Relaxed structures from a DFT study of one Cr atom on free-standing monolayer 1T-TiS2 with two S vacancies, one in each face and as close as they can be

They can include metastable forms and reference structures, such as a clean host or a free molecule. Learned potentials proposed many of the starting structures, and made any amorphous part.

A slab (CrS30Ti16), relaxed in r2SCAN+rVV10:
47
Lattice="13.645 0 0 -6.8225 11.8169 0 0 0 17" pbc="T T F"
S 7.678 8.061 6.795
S -4.079 11.366 6.764
S 4.407 2.503 6.957
S 5.969 5.233 6.984
S -2.483 8.276 7.019
S 9.394 5.231 7.068
S -0.869 5.348 7.134
S 2.532 5.428 7.112
S -0.754 11.323 7.092
S 7.675 2.408 7.176
S 0.906 8.364 7.167
S 0.675 2.278 7.269
S 11.019 2.386 7.271
S 2.571 11.337 7.32
S 4.4 8.596 7.429
Ti -5.484 9.99 7.842
Ti 2.747 1.619 8.169
Ti 5.968 7.027 8.303
Ti 9.402 7.211 8.376
Ti -2.424 10.264 8.373
Ti 0.872 4.433 8.512
Ti 4.257 4.381 8.526
Ti -0.843 7.332 8.494
Ti 6.018 1.466 8.57
Ti 7.697 4.301 8.592
Ti 11.03 4.498 8.603
Ti 2.557 7.342 8.57
Ti 0.732 10.295 8.636
Ti 9.239 1.495 8.78
Ti 12.528 1.675 8.766
Ti 3.946 10.444 8.867
S 6.469 11.103 8.98
S -4.319 9.287 9.715
S 4.042 0.446 9.842
S 2.534 3.315 9.846
S 7.625 6.439 9.84
S -2.566 6.419 9.945
S 4.334 6.371 9.896
S 5.926 3.408 9.972
S 0.872 6.354 9.956
S -0.945 9.283 9.963
S 7.52 0.445 10.091
S -0.857 3.49 10.083
S 9.322 3.531 10.086
S 2.475 9.297 10.147
S 10.936 0.588 10.236
Cr -5.068 11.555 10.162

A slab (CrS30Ti16, net moment 6 μB), relaxed in r2SCAN+rVV10:
47
Lattice="13.645 0 0 -6.8225 11.8169 0 0 0 17" pbc="T T F"
S 4.352 2.516 6.874
S 10.979 2.563 6.871
S -0.854 5.441 6.918
S 2.602 5.407 6.903
S 9.332 5.4 6.901
S 7.702 8.255 6.874
S -2.538 8.365 6.924
S 0.861 8.38 6.93
S -0.827 11.365 6.908
S 0.808 2.341 7.022
S 7.666 2.5 6.952
S 5.97 5.41 6.955
S 4.273 8.447 7.016
S -4.352 11.34 6.997
S 2.62 11.296 7.013
Ti 2.803 1.599 8.196
Ti 9.339 1.498 8.338
Ti -1.046 1.931 8.307
Ti 0.891 4.511 8.306
Ti -2.638 4.575 8.346
Ti 2.498 7.309 8.332
Ti 5.984 7.339 8.323
Ti -0.845 7.392 8.302
Ti -5.641 9.979 8.315
Ti -2.462 10.343 8.327
Ti 6.078 1.476 8.393
Ti 7.679 4.421 8.433
Ti 4.306 4.501 8.408
Ti -4.183 7.266 8.351
Ti 0.748 10.338 8.356
Ti 3.97 10.181 8.568
S 4.217 0.515 9.727
S 11.193 0.522 9.685
S 2.554 3.393 9.715
S 6.055 9.449 9.672
S 7.671 0.481 9.806
S 5.97 3.449 9.801
S 9.371 3.463 9.787
S -0.864 3.563 9.809
S -2.517 6.425 9.811
S 0.836 6.392 9.769
S 4.268 6.406 9.782
S 7.675 6.41 9.777
S -4.158 9.296 9.825
S -0.861 9.335 9.783
S 2.438 9.277 9.897
Cr 6.618 11.713 10.129

A slab (CrS30Ti16, net moment 2 μB), relaxed in r2SCAN+rVV10:
47
Lattice="13.645 0 0 -6.8225 11.8169 0 0 0 17" pbc="T T F"
S -3.84 11.239 6.599
S 4.438 2.529 6.851
S 7.641 8.309 6.869
S 5.972 5.327 6.97
S -2.446 8.244 6.978
S 9.427 5.295 7.099
S -0.665 11.354 7.068
S 7.731 2.476 7.164
S -0.804 5.334 7.238
S 2.484 5.491 7.166
S 0.917 8.404 7.24
S 0.586 1.039 7.433
S 11.087 2.35 7.394
S 2.627 11.361 7.414
S 4.386 8.675 7.47
Ti -5.605 10.364 7.83
Ti 2.84 1.436 8.04
Ti 5.948 7.112 8.303
Ti 9.348 7.351 8.344
Ti -2.413 10.285 8.278
Ti 4.19 4.375 8.432
Ti 6.019 1.518 8.504
Ti -0.894 7.438 8.528
Ti 7.695 4.38 8.572
Ti -2.589 4.506 8.651
Ti 0.89 4.723 8.744
Ti 2.63 7.462 8.666
Ti 0.744 10.342 8.667
Ti 9.203 1.506 8.817
Ti 12.447 1.491 8.984
Ti 3.944 10.415 9.031
S 6.352 10.884 9.545
S 2.459 3.198 9.647
S -4.334 9.456 9.609
S 4.078 0.447 9.774
S 7.623 6.519 9.822
S 5.899 3.454 9.903
S 4.365 6.347 9.904
S -2.621 6.476 9.942
S -0.955 9.323 9.963
S 7.474 0.498 10.1
S -0.799 3.435 10.088
S 9.283 3.591 10.09
S 0.85 6.48 10.113
S 2.42 9.319 10.274
Cr -5.08 11.688 10.258
S 10.767 0.63 10.401

A slab (CrS30Ti16, net moment 3 μB), relaxed in r2SCAN+rVV10:
47
Lattice="13.645 0 0 -6.8225 11.8169 0 0 0 17" pbc="T T F"
S 4.339 2.53 6.638
S 7.69 8.335 6.638
S -4.203 11.331 6.631
S 7.765 2.518 6.735
S 9.414 5.375 6.735
S 5.959 5.464 6.719
S -2.528 8.345 6.674
S -0.778 11.375 6.674
S 2.472 5.438 6.817
S 0.846 8.417 6.761
S 4.239 8.498 6.817
S -0.8 5.382 6.886
S 2.652 11.36 6.885
S 11.268 2.4 7.022
Ti -2.434 10.31 8.028
Ti 2.91 1.417 8.054
Ti 6.058 1.555 8.108
Ti 4.275 4.5 8.127
Ti 9.394 7.335 8.108
Ti 5.952 7.406 8.127
Ti -5.707 10.129 8.054
Ti 7.675 4.474 8.183
Ti 2.546 7.436 8.176
Ti -0.894 7.506 8.154
Ti 0.766 10.379 8.154
Ti 9.238 1.501 8.279
Ti -2.614 4.608 8.279
Ti 0.857 4.801 8.438
Ti 3.984 10.215 8.438
S 0.703 0.622 8.866
Ti 12.347 1.777 8.875
S 2.504 3.358 9.4
S 6.056 9.509 9.402
S 4.363 0.518 9.589
S 7.614 0.516 9.638
S 5.948 3.495 9.551
S 9.314 3.528 9.639
S 4.299 6.423 9.567
S -2.573 6.506 9.638
S 7.659 6.458 9.551
S -4.2 9.32 9.589
S -0.862 9.404 9.595
S 0.849 6.598 9.749
S 2.424 9.324 9.749
S 10.89 0.439 9.91
S -0.868 3.708 9.91
Cr -4.516 11.512 10.369

A slab (CrS30Ti16, net moment 1 μB), relaxed in r2SCAN+rVV10:
47
Lattice="13.645 0 0 -6.8225 11.8169 0 0 0 17" pbc="T T F"
S 4.304 2.481 6.626
S 9.368 5.405 6.644
S -2.531 8.347 6.597
S 7.672 8.394 6.634
S -4.217 11.329 6.62
S -0.763 11.367 6.619
S 7.729 2.507 6.669
S 5.941 5.43 6.658
S 0.871 8.42 6.706
S -0.795 5.397 6.783
S 2.49 5.435 6.758
S 4.267 8.51 6.808
S 11.16 2.456 6.855
S 2.689 11.343 6.869
Ti 9.415 7.322 8.045
Ti -2.436 10.306 7.979
Ti 2.921 1.381 8.078
Ti 6.098 1.521 8.073
Ti 4.252 4.458 8.105
Ti 7.677 4.456 8.122
Ti 5.963 7.312 8.052
Ti 2.555 7.426 8.131
Ti -0.894 7.509 8.071
Ti -5.677 10.147 8.086
Ti 0.772 10.375 8.104
Ti 9.254 1.522 8.208
Ti -2.624 4.622 8.158
Ti 0.852 4.804 8.346
Ti 3.988 10.193 8.441
S 0.625 0.671 8.725
Ti 12.294 1.86 8.682
S 2.474 3.346 9.36
S 4.336 0.462 9.521
S 5.953 3.473 9.5
S 4.291 6.385 9.521
S 7.672 6.435 9.491
S -4.17 9.359 9.518
S -0.853 9.389 9.531
S 6.057 9.352 9.474
S 7.593 0.508 9.591
S 9.321 3.542 9.571
S -2.576 6.526 9.556
S 0.839 6.586 9.675
S 2.414 9.308 9.726
S -0.889 3.733 9.787
S 10.881 0.512 9.908
Cr 6.165 11.43 10.403

A slab (CrS30Ti16), relaxed in r2SCAN+rVV10:
47
Lattice="13.645 0 0 -6.8225 11.8169 0 0 0 17" pbc="T T F"
S 4.089 7.727 6.472
S 7.834 8.268 6.522
S -3.93 11.256 6.612
S 6.158 5.309 6.792
S -2.367 8.343 6.918
S 4.322 2.479 6.963
S 9.495 5.377 7.041
S -0.613 11.39 7.045
S 2.724 11.587 7.125
S 7.896 2.496 7.188
S 1.034 8.498 7.172
S 2.365 5.034 7.358
S -0.791 5.436 7.352
S 0.354 0.69 7.558
S 11.387 2.492 7.555
Ti 3.513 9.538 7.717
Ti -5.753 10.187 7.764
Ti 5.957 7.466 7.949
Cr 11.739 0.154 7.976
Ti 2.771 1.274 8.132
Ti 4.584 4.548 8.21
Ti -4.212 7.383 8.245
Ti -2.446 10.34 8.261
Ti 6.069 1.557 8.468
Ti 7.798 4.541 8.489
Ti 2.527 7.09 8.537
Ti -0.881 7.571 8.542
S 5.679 9.81 8.685
Ti 0.802 10.459 8.684
Ti -2.579 4.64 8.772
Ti 9.396 1.663 8.86
Ti 0.699 4.762 8.997
Ti -0.784 2.066 9.388
S -4.451 9.566 9.505
S 7.627 6.658 9.611
S 4.192 0.513 9.727
S 1.592 2.645 9.744
S 4.48 6.457 9.656
S 5.914 3.563 9.83
S 2.654 9.31 9.81
S -2.667 6.752 9.945
S -0.883 9.497 9.944
S 7.687 0.564 10.068
S 9.25 3.664 10.114
S 0.858 6.655 10.192
S 11.283 0.705 10.274
S -1.084 4.033 10.528

A slab (CrS30Ti16, net moment 4 μB), relaxed in r2SCAN+rVV10:
47
Lattice="13.645 0 0 -6.8225 11.8169 0 0 0 17" pbc="T T F"
S 4.142 7.783 6.433
S 7.772 8.325 6.669
S -4.148 11.377 6.735
S 5.989 5.223 6.884
S -2.455 8.355 6.867
S 4.356 2.426 6.958
S 0.969 8.513 7.025
S -0.668 11.413 6.974
S 2.349 5.149 7.086
S 9.483 5.332 7.081
S 2.834 11.634 7.129
S 7.855 2.505 7.166
S -0.82 5.382 7.289
S 11.461 2.43 7.683
Ti 3.613 9.576 7.71
Ti 5.92 7.259 7.972
Ti -5.717 10.212 8.009
Cr 11.831 0.102 8.146
Ti -4.242 7.357 8.247
Ti -2.435 10.363 8.228
Ti 2.863 1.357 8.339
Ti 2.498 7.134 8.349
Ti 4.259 4.354 8.433
Ti -0.885 7.564 8.405
Ti 6.09 1.547 8.473
Ti 7.705 4.492 8.497
Ti 0.79 10.428 8.549
S 0.494 0.698 8.825
Ti 9.339 1.655 8.849
Ti -2.548 4.668 8.795
S 5.679 9.739 8.806
Ti 0.829 4.766 8.873
S 4.384 6.442 9.641
S 7.576 6.612 9.638
S -4.349 9.477 9.606
Ti -1.153 2.054 9.738
S 2.61 9.28 9.716
S 4.3 0.447 9.802
S 2.485 3.268 9.761
S 5.938 3.489 9.892
S -2.639 6.749 9.915
S -0.869 9.465 9.857
S 7.655 0.514 10.03
S 0.883 6.677 10.035
S 9.266 3.682 10.104
S 10.95 0.625 10.457
S -0.904 4.12 10.567

A slab (CrS30Ti16, net moment 1 μB), relaxed in r2SCAN+rVV10:
47
Lattice="13.645 0 0 -6.8225 11.8169 0 0 0 17" pbc="T T F"
S 4.356 2.51 6.837
S -3.97 11.167 6.814
S 7.72 8.431 6.927
Cr 5.936 10.284 6.91
S 7.714 2.536 7.045
S 9.368 5.404 7.042
S 5.961 5.509 7.021
S -2.476 8.29 6.979
S -0.706 11.367 6.975
S -0.826 5.388 7.111
S 2.503 5.477 7.053
S 0.865 8.43 7.079
S 4.249 8.583 7.115
S 11.053 2.47 7.203
S 2.636 11.378 7.242
S 0.365 0.583 7.754
Ti 2.87 1.362 8.106
Ti 6.043 1.524 8.406
Ti 4.255 4.478 8.379
Ti -4.188 7.344 8.446
Ti -0.866 7.474 8.444
Ti -5.483 10.179 8.388
Ti -2.364 10.317 8.363
Ti 7.645 4.48 8.494
Ti -2.644 4.581 8.543
Ti 5.987 7.399 8.488
Ti 2.562 7.456 8.475
Ti 0.763 10.373 8.514
Ti 9.181 1.534 8.622
Ti 0.857 4.767 8.598
Ti 12.315 1.708 8.867
Ti 3.932 10.304 8.87
S 2.41 3.22 9.512
S 6.133 9.647 9.61
S 4.194 0.503 9.736
S 5.879 3.49 9.83
S 4.29 6.416 9.845
S -2.546 6.472 9.937
S 7.66 6.497 9.871
S -4.08 9.333 9.9
S -0.837 9.338 9.925
S 7.536 0.522 9.979
S -0.836 3.577 10
S 9.281 3.566 9.958
S 0.861 6.5 9.993
S 2.385 9.281 10.103
S 10.916 0.523 10.186

A slab (CrS30Ti16, net moment 6 μB), relaxed in r2SCAN+rVV10:
47
Lattice="13.645 0 0 -6.8225 11.8169 0 0 0 17" pbc="T T F"
Cr 4.467 10.496 6.454
S 4.426 2.553 7.528
S 7.707 2.566 7.546
S 10.993 2.556 7.544
S 7.71 8.29 7.491
S 9.405 5.449 7.565
S -0.769 5.47 7.632
S 2.545 5.477 7.644
S 6.006 5.46 7.58
S -2.54 8.427 7.551
S 4.307 8.43 7.576
S 0.898 8.453 7.587
S -0.802 11.378 7.586
S 2.586 11.388 7.595
S -4.336 11.515 7.745
S 6.14 11.569 7.761
Ti 7.769 10.043 8.862
Ti 3.098 1.544 9.004
Ti 6.158 1.549 9.016
Ti 9.253 1.576 9.04
Ti -2.556 4.569 9.009
Ti 4.325 4.555 9.018
Ti -4.175 7.33 9.003
Ti -0.864 7.547 8.981
Ti 2.623 7.554 9.011
Ti -2.497 10.35 8.996
Ti 0.84 10.392 8.992
Ti 12.308 1.582 9.054
Ti 7.706 4.485 9.051
Ti 5.998 7.32 9.052
Ti 0.887 4.832 9.167
Ti 4.268 10.351 9.201
S -0.725 3.404 10.294
S 2.477 3.37 10.263
S 6.01 3.524 10.431
S 9.399 3.538 10.437
S -2.5 6.482 10.445
S 7.719 6.453 10.439
S -4.253 9.408 10.387
S -0.817 9.443 10.431
S 6.089 9.433 10.404
S 4.42 0.533 10.485
S 7.702 0.52 10.477
S 10.975 0.559 10.546
S 4.276 6.474 10.451
S 0.881 6.596 10.522
S 2.547 9.428 10.496

A slab (CrS30Ti16), relaxed in r2SCAN+rVV10:
47
Lattice="13.645 0 0 -6.8225 11.8169 0 0 0 17" pbc="T T F"
Cr 6.007 9.481 6.567
S 7.697 2.569 7.449
S 10.986 2.562 7.418
S 7.809 8.29 7.356
S 4.213 8.378 7.387
S 2.555 11.376 7.45
S 4.407 2.557 7.469
S 6.015 5.441 7.476
S 9.433 5.448 7.497
S 0.865 8.426 7.492
S -2.521 8.451 7.488
S -0.837 11.381 7.501
S 2.54 5.44 7.558
S -0.767 5.465 7.571
S 6.118 11.546 7.572
S -4.34 11.56 7.727
Ti 7.742 10.078 8.821
Ti 0.888 10.374 8.844
Ti 6.166 1.543 8.924
Ti 9.245 1.538 8.893
Ti 12.312 1.54 8.872
Ti -2.584 4.583 8.943
Ti 5.98 7.367 8.88
Ti -0.87 7.519 8.886
Ti 2.672 7.536 8.917
Ti -2.49 10.356 8.923
Ti 4.256 10.379 8.855
Ti 3.105 1.579 8.983
Ti 7.711 4.514 8.973
Ti 4.356 4.567 8.957
Ti -4.241 7.397 8.955
Ti 0.918 4.814 9.1
S -0.693 3.333 10.143
S 2.517 3.405 10.245
S 10.987 0.514 10.348
S 9.412 3.503 10.331
S 7.696 6.449 10.349
S -4.246 9.406 10.332
S -0.826 9.417 10.334
S 2.574 9.437 10.315
S 6.021 9.422 10.26
S 4.439 0.519 10.425
S 7.714 0.499 10.362
S 6.027 3.519 10.352
S -2.503 6.447 10.369
S 4.292 6.477 10.358
S 0.887 6.588 10.433

A slab (CrS30Ti16, net moment 2 μB), relaxed in r2SCAN+rVV10:
47
Lattice="13.645 0 0 -6.8225 11.8169 0 0 0 17" pbc="T T F"
S 10.8 2.86 6.632
S 7.461 2.604 6.81
S 4.313 2.534 6.913
S -0.863 5.551 7.018
S 9.204 5.597 6.989
S 2.514 5.513 7.119
S 5.813 5.524 7.083
S -2.637 8.389 7.156
S -0.861 11.23 7.16
S 0.746 2.29 7.332
S 7.551 8.434 7.333
S 0.854 8.476 7.26
S 4.254 8.493 7.403
S -4.519 11.227 7.352
S 3.74 11.799 7.646
Ti 12.231 1.709 8.041
Ti 9.082 1.806 8.15
Ti 2.94 1.434 8.292
Ti 10.962 4.522 8.294
Ti 6.012 1.496 8.41
Ti 7.491 4.538 8.423
Ti 4.176 4.468 8.487
Ti 0.79 4.59 8.473
Ti -0.955 7.369 8.5
Ti 9.37 7.287 8.565
Ti -2.633 10.331 8.6
Ti 5.925 7.255 8.75
Ti 2.475 7.353 8.692
Ti 0.567 10.25 8.768
Ti 7.779 10.044 8.935
Ti 4.347 10.006 9.083
S 13.16 0.043 9.634
Cr 0.651 2.033 9.647
S 7.828 0.57 9.717
S -1.155 3.399 9.748
S 9.308 3.449 9.716
S 5.932 3.437 9.844
S 4.288 0.54 9.928
S 2.502 3.315 9.856
S -2.605 6.369 9.925
S 0.72 6.344 10.024
S 7.699 6.273 10.019
S 4.149 6.251 10.063
S -0.964 9.295 10.091
S -4.195 9.256 10.193
S 2.467 9.383 10.17
S 6.025 9.02 10.368

A slab (CrS30Ti16, net moment 2 μB), relaxed in r2SCAN+rVV10:
47
Lattice="13.645 0 0 -6.8225 11.8169 0 0 0 17" pbc="T T F"
S 0.654 2.733 6.316
S -1.296 5.803 6.528
S 10.84 2.575 6.645
S 2.798 5.349 7.024
S 9.152 5.553 7.037
S 0.889 8.406 6.975
S 2.587 11.219 7.036
S 7.528 2.421 7.198
S 4.379 8.389 7.172
S 5.93 5.334 7.313
S -2.722 8.667 7.309
S 7.646 8.563 7.406
S -0.974 11.326 7.442
Ti 0.537 4.881 7.484
Ti -0.971 1.84 7.762
S 3.939 2.191 7.761
Ti 10.974 4.541 8.145
Ti 9.382 1.45 8.33
Ti -0.915 7.453 8.32
Cr 1.63 2.802 8.448
Ti 2.5 7.285 8.357
Ti 0.945 10.28 8.516
Ti 7.706 4.394 8.641
Ti 9.409 7.289 8.643
Ti 4.022 10.162 8.635
Ti 5.928 7.283 8.733
S 1.177 0.426 8.842
Ti 4.358 4.4 8.843
Ti 6.181 1.371 8.884
Ti -2.212 10.139 9.079
S -0.536 3.533 9.228
Ti 7.725 9.953 9.171
S 11.488 0.537 9.338
S 0.782 6.203 9.508
Ti 3.163 1.33 9.772
S 9.593 3.399 9.762
S -2.461 6.273 9.798
S 8.011 0.422 10.013
S 2.514 9.169 9.983
S 7.716 6.335 10.081
S 4.139 6.384 10.058
S -0.565 9.078 10.115
S 6.102 3.447 10.17
S 5.821 9.318 10.194
S -4.139 9.223 10.339
S 2.619 3.381 10.517
S 4.859 0.184 10.684

A slab (CrS30Ti16, net moment 2 μB), relaxed in r2SCAN+rVV10:
47
Lattice="13.645 0 0 -6.8225 11.8169 0 0 0 17" pbc="T T F"
S 0.616 2.918 6.312
S -1.416 5.87 6.584
S 10.86 2.598 6.707
S 9.111 5.554 7.12
S 0.91 8.276 7.127
S 2.59 11.165 7.124
S 7.572 2.415 7.281
S 2.756 5.181 7.33
S 4.327 8.293 7.305
S 5.935 5.307 7.437
S 7.595 8.533 7.437
S -2.753 8.683 7.354
S -0.914 11.308 7.491
Ti 0.416 5.046 7.582
Ti -0.896 1.907 7.801
S 4.068 2.186 7.789
Ti 10.94 4.581 8.222
Cr 1.817 3.031 8.333
Ti 9.454 1.435 8.379
Ti -0.98 7.486 8.452
S 1.188 0.471 8.624
Ti 2.509 7.226 8.623
Ti 0.948 10.254 8.614
Ti 7.73 4.374 8.74
Ti 9.363 7.321 8.71
Ti 4.028 10.113 8.721
Ti 5.933 7.273 8.85
Ti 6.217 1.361 8.952
Ti 4.46 4.369 9.024
Ti 7.681 10.006 9.135
Ti -2.217 10.151 9.099
S 11.552 0.519 9.326
S -0.465 3.58 9.271
Ti 3.121 1.302 9.699
S 0.703 6.239 9.697
S 9.634 3.367 9.841
S -2.519 6.293 9.893
S 8.046 0.405 10.076
S 2.531 9.172 10.125
S 4.19 6.347 10.246
S 7.736 6.336 10.179
S -0.594 9.114 10.211
S 6.188 3.388 10.312
S -4.193 9.326 10.343
S 5.845 9.335 10.261
S 2.647 3.331 10.53
S 4.819 0.217 10.688

A slab (CrS30Ti16, net moment 4 μB), relaxed in r2SCAN+rVV10:
47
Lattice="13.645 0 0 -6.8225 11.8169 0 0 0 17" pbc="T T F"
S 0.476 2.824 6.615
S 4.498 2.243 7.02
S 10.946 2.565 7.047
S 2.677 5.594 7.028
S -1.061 5.681 7.034
Cr 2.568 3.372 7.054
S 6.12 5.471 7.198
S 9.327 5.514 7.235
S 7.75 2.423 7.256
S 0.863 8.411 7.275
S 4.364 8.468 7.35
S 2.641 11.253 7.328
S 7.726 8.419 7.443
S -0.884 11.214 7.421
S -2.602 8.535 7.459
S 0.9 0.079 8.069
Ti -0.93 1.844 8.266
Ti 0.628 4.635 8.272
Ti 2.886 1.28 8.469
Ti 9.43 1.46 8.646
Ti 10.971 4.539 8.596
Ti 4.541 4.559 8.597
Ti 2.548 7.303 8.6
Ti 6.151 1.419 8.702
Ti 7.754 4.424 8.713
Ti -0.832 7.349 8.663
Ti 0.927 10.304 8.734
Ti -4.196 7.297 8.842
Ti 5.983 7.319 8.785
Ti 4.053 10.168 8.899
Ti -2.234 10.164 9.089
Ti 7.702 9.857 9.157
S 2.484 3.36 9.37
S 11.436 0.516 9.763
S -0.781 3.48 9.818
S 5.979 3.41 10.044
S 0.858 6.341 9.966
S 4.281 0.509 10.112
S 7.795 0.51 10.138
S 9.469 3.412 10.08
S 4.219 6.31 10.086
S -2.468 6.331 10.153
S 7.701 6.306 10.195
S 2.517 9.224 10.232
S -0.656 9.232 10.326
S 5.875 9.272 10.329
S -4.133 9.302 10.385

A slab (CrS30Ti16, net moment 6 μB), relaxed in r2SCAN+rVV10:
47
Lattice="13.645 0 0 -6.8225 11.8169 0 0 0 17" pbc="T T F"
Cr 0.855 4.246 6.453
S 4.388 2.536 7.494
S 10.995 2.562 7.544
S 9.344 5.402 7.549
S 7.714 8.249 7.532
S 7.696 2.488 7.567
S -0.857 5.428 7.598
S 2.566 5.415 7.579
S 5.987 5.426 7.583
S -2.543 8.365 7.59
S 0.84 8.354 7.592
S 4.241 8.415 7.648
S -0.857 11.344 7.556
S 2.59 11.287 7.636
S 0.767 2.26 7.759
S -4.429 11.356 7.75
Ti 2.898 1.609 8.866
Ti 6.099 1.492 9.006
Ti 9.301 1.47 9.01
Ti 10.974 4.558 9.043
Ti 2.482 7.31 9.017
Ti 5.929 7.334 9.023
Ti 9.449 7.25 9.02
Ti -0.867 7.435 8.997
Ti 7.924 9.903 9.009
Ti -2.5 10.345 9.002
Ti 0.743 10.333 8.986
Ti 12.499 1.911 9.051
Ti 7.681 4.442 9.053
Ti 4.372 4.504 9.055
Ti 0.884 4.489 9.202
Ti 3.969 10.172 9.172
S 11.229 0.468 10.29
S 6.031 9.526 10.267
S 4.261 0.521 10.391
S 7.673 0.466 10.448
S 2.586 3.369 10.407
S 5.983 3.447 10.442
S 9.349 3.448 10.438
S 7.666 6.391 10.435
S -0.875 9.345 10.437
S -0.929 3.574 10.547
S -2.532 6.428 10.48
S 0.819 6.439 10.501
S 4.243 6.417 10.455
S -4.185 9.264 10.49
S 2.439 9.297 10.529

A slab (CrS30Ti16), relaxed in r2SCAN+rVV10:
47
Lattice="13.645 0 0 -6.8225 11.8169 0 0 0 17" pbc="T T F"
Cr -0.219 2.931 6.839
S -4.074 11.309 6.763
S 4.337 2.547 6.916
S -2.489 8.279 6.908
S 7.699 8.336 6.853
S -0.717 11.383 6.912
S 9.397 5.367 7.037
S 5.953 5.476 7.043
S 0.873 8.38 7.028
S 7.728 2.531 7.054
S 4.236 8.483 7.104
S -0.749 5.266 7.159
S 2.489 5.396 7.153
S 2.65 11.367 7.16
S 11.088 2.447 7.286
S 0.445 0.882 8.022
Ti -5.689 10.184 8.133
Ti 2.894 1.415 8.233
Ti -2.439 10.292 8.218
Ti 6.088 1.528 8.397
Ti -4.21 7.325 8.364
Ti 5.965 7.429 8.43
Ti -0.854 7.488 8.429
Ti 0.762 10.36 8.407
Ti 4.288 4.515 8.487
Ti 7.657 4.479 8.506
Ti 2.551 7.421 8.474
Ti 9.253 1.474 8.624
Ti 10.987 4.577 8.628
Ti 3.987 10.225 8.697
Ti 0.915 4.732 8.832
Ti 12.279 1.789 9.159
S 6.129 9.652 9.571
S 4.265 0.462 9.727
S 2.521 3.267 9.731
S -4.227 9.439 9.679
S 7.676 6.511 9.832
S -0.867 9.395 9.823
S 7.541 0.478 9.932
S 5.952 3.466 9.866
S 4.32 6.451 9.887
S -2.576 6.553 9.907
S 9.294 3.531 9.981
S 0.849 6.613 10.044
S 2.434 9.33 10.016
S 10.85 0.406 10.205
S -0.877 3.694 10.237

A slab (CrS30Ti16), relaxed in r2SCAN+rVV10:
47
Lattice="13.645 0 0 -6.8225 11.8169 0 0 0 17" pbc="T T F"
S -2.572 8.372 6.81
S -0.827 11.403 6.806
S 4.222 2.505 6.944
S 7.795 2.492 6.921
S 9.456 5.363 6.922
S 0.879 8.397 6.892
S 7.66 8.457 6.943
S -4.506 11.514 6.881
Cr 0.161 0.938 7.012
S 5.976 5.457 6.96
S -0.734 5.357 7.059
S 2.508 5.401 7.06
S 4.287 8.489 7.06
S 2.699 11.317 7.06
S 11.66 2.179 7.243
Ti -0.894 7.542 8.248
Ti -2.492 10.346 8.196
Ti 6.079 1.527 8.267
Ti 7.733 4.441 8.343
Ti -4.228 7.336 8.266
Ti 0.725 10.362 8.256
Ti 4.318 4.486 8.395
Ti 2.573 7.42 8.372
Ti 5.988 7.385 8.397
Ti 9.269 1.4 8.462
Ti 2.868 1.456 8.497
Ti -2.512 4.619 8.456
Ti -5.759 10.157 8.497
Ti 0.883 4.808 8.695
Ti 3.982 10.192 8.695
S 0.655 0.653 9.412
Ti 12.313 1.791 9.373
S 6.022 3.461 9.746
S 7.726 6.416 9.748
S -0.885 9.4 9.713
S 4.381 0.451 9.772
S 7.594 0.474 9.783
S 2.534 3.42 9.755
S 9.439 3.458 9.758
S 4.301 6.424 9.812
S -2.553 6.53 9.776
S -4.135 9.34 9.771
S 6.017 9.456 9.751
S 0.835 6.652 9.919
S 2.362 9.306 9.919
S 10.795 0.346 10.194
S -0.839 3.833 10.187

A slab (CrS30Ti16), relaxed in r2SCAN+rVV10:
47
Lattice="13.645 0 0 -6.8225 11.8169 0 0 0 17" pbc="T T F"
S 0.831 2.356 6.946
S 7.678 2.446 6.939
S 4.353 2.484 6.853
S 11.013 2.483 6.865
S -0.856 5.403 6.893
S 2.606 5.392 6.887
S 5.981 5.383 6.942
S 9.34 5.364 6.891
S -2.546 8.331 6.894
S 0.861 8.347 6.915
S 7.683 8.252 6.865
S -4.339 11.316 6.945
S -0.824 11.336 6.886
S 4.267 8.421 7.012
S 2.628 11.26 7.01
Ti 2.778 1.574 8.16
Ti 9.375 1.473 8.321
Ti -0.963 1.83 8.278
Ti 0.888 4.475 8.281
Ti 11.025 4.515 8.323
Ti 9.448 7.248 8.326
Ti 2.502 7.281 8.328
Ti 5.992 7.342 8.323
Ti -0.852 7.36 8.282
Ti -5.691 10.027 8.278
Ti -2.475 10.309 8.286
Ti 0.757 10.304 8.331
Ti 6.062 1.446 8.376
Ti 7.678 4.403 8.407
Ti 4.309 4.484 8.38
Ti 3.983 10.152 8.58
S 4.21 0.488 9.688
S 11.168 0.497 9.697
S 2.552 3.359 9.686
S 0.827 6.357 9.748
S 6.039 9.383 9.694
S 7.666 0.461 9.773
S 5.973 3.421 9.774
S 9.389 3.427 9.764
S -0.837 3.494 9.774
S -2.526 6.39 9.779
S 4.255 6.367 9.772
S 7.687 6.377 9.765
S -4.191 9.303 9.775
S -0.878 9.308 9.75
S 2.428 9.25 9.889
Cr 6.552 11.633 10.147

A slab (CrS30Ti16, net moment 2 μB), relaxed in r2SCAN+rVV10:
47
Lattice="13.645 0 0 -6.8225 11.8169 0 0 0 17" pbc="T T F"
Cr 11.887 0.258 6.839
S -4.113 11.224 6.763
S 4.346 2.517 6.854
S -2.5 8.281 6.915
S 7.679 8.323 6.918
S -0.698 11.368 6.909
S 7.766 2.531 7.038
S 5.95 5.46 7.045
S 0.896 8.405 7.029
S 2.488 5.441 7.105
S 9.388 5.394 7.056
S -0.803 5.372 7.162
S 4.288 8.498 7.155
S 2.779 11.368 7.159
S 11.141 2.525 7.287
S 0.352 0.71 8.016
Ti 2.874 1.37 8.133
Ti -5.706 10.139 8.233
Ti -2.415 10.318 8.219
Ti 6.089 1.518 8.364
Ti 4.265 4.472 8.432
Ti -4.207 7.315 8.398
Ti -0.874 7.511 8.409
Ti 0.805 10.346 8.431
Ti 7.665 4.481 8.507
Ti 2.564 7.432 8.475
Ti 5.95 7.381 8.489
Ti 9.246 1.548 8.628
Ti -2.579 4.601 8.625
Ti 0.855 4.786 8.698
Ti 4.074 10.195 8.831
Ti 12.307 1.821 9.159
S 2.422 3.217 9.573
S 4.249 0.476 9.679
S -4.197 9.428 9.728
S 6.147 9.536 9.731
S 5.915 3.449 9.834
S -0.853 9.405 9.825
S 7.575 0.49 9.908
S 4.29 6.385 9.889
S 7.691 6.465 9.867
S -2.572 6.582 9.933
S 9.304 3.538 9.982
S 0.854 6.579 10.018
S 2.415 9.309 10.044
S 10.901 0.447 10.237
S -0.857 3.75 10.206
